Relaxed structures: P63/mmc MoTe2(0001) on P-3m1 CaO2H2(0001)

1 cell of MoTe2(0001) on 1 of CaO2H2(0001), with [1-210] along [11-20]; the film is strained by +0.8% and +0.8% in the plane and −0.5% along its normal. The learned potential PET-MAD placed the film on the substrate, for up to three pairs of terminations. DFT then relaxed up to 6 Å on each side of the interface, with the rest of the substrate held and the rest of the film rigid, and the same atoms of each slab alone.

The interface (4 Ca, 8 H, 4 Mo, 8 O and 8 Te atoms), relaxed in r2SCAN+rVV10:
32
Lattice="3.5726 0 0 -1.7863 3.094 0 0 0 60.48" pbc="T T F"
H 1.794 1.021 7.507
O 1.79 1.023 8.465
Ca -1.781 3.085 9.598
O 0.005 2.055 10.749
H 0 2.052 11.71
H 1.784 1.031 12.29
O 1.786 1.031 13.251
Ca 0 0 14.4
O 0 2.063 15.549
H 0 2.063 16.516
H 1.786 1.031 17.013
O 1.786 1.031 17.98
Ca 0 0 19.13
O 0 2.063 20.279
H -0.004 2.06 21.242
H 1.779 1.03 21.807
O 1.78 1.033 22.77
Ca 3.567 0.001 23.909
O -0.005 2.064 25.043
H -0.014 2.06 26.002
Te 1.782 1.032 28.302
Mo -0.005 2.063 30.085
Te 1.782 1.032 31.868
Te -0.007 2.059 35.352
Mo 1.779 1.028 37.139
Te -0.007 2.059 38.926
Te 1.779 1.028 42.438
Mo -0.007 2.059 44.225
Te 1.779 1.028 46.012
Te -0.009 2.054 49.415
Mo 1.775 1.025 51.198
Te -0.009 2.057 52.979

The strained slab of P63/mmc MoTe2(0001) alone (4 Mo and 8 Te atoms), relaxed in r2SCAN+rVV10:
12
Lattice="3.5726 0 0 -1.7863 3.094 0 0 0 38.4" pbc="T T F"
Te 1.774 1.024 6.869
Mo -0.015 2.057 8.651
Te 1.773 1.025 10.435
Te -0.008 2.054 13.905
Mo 1.778 1.023 15.691
Te -0.008 2.054 17.478
Te 1.778 1.023 20.991
Mo -0.008 2.054 22.777
Te 1.778 1.023 24.564
Te -0.01 2.049 27.967
Mo 1.774 1.019 29.75
Te -0.01 2.052 31.531
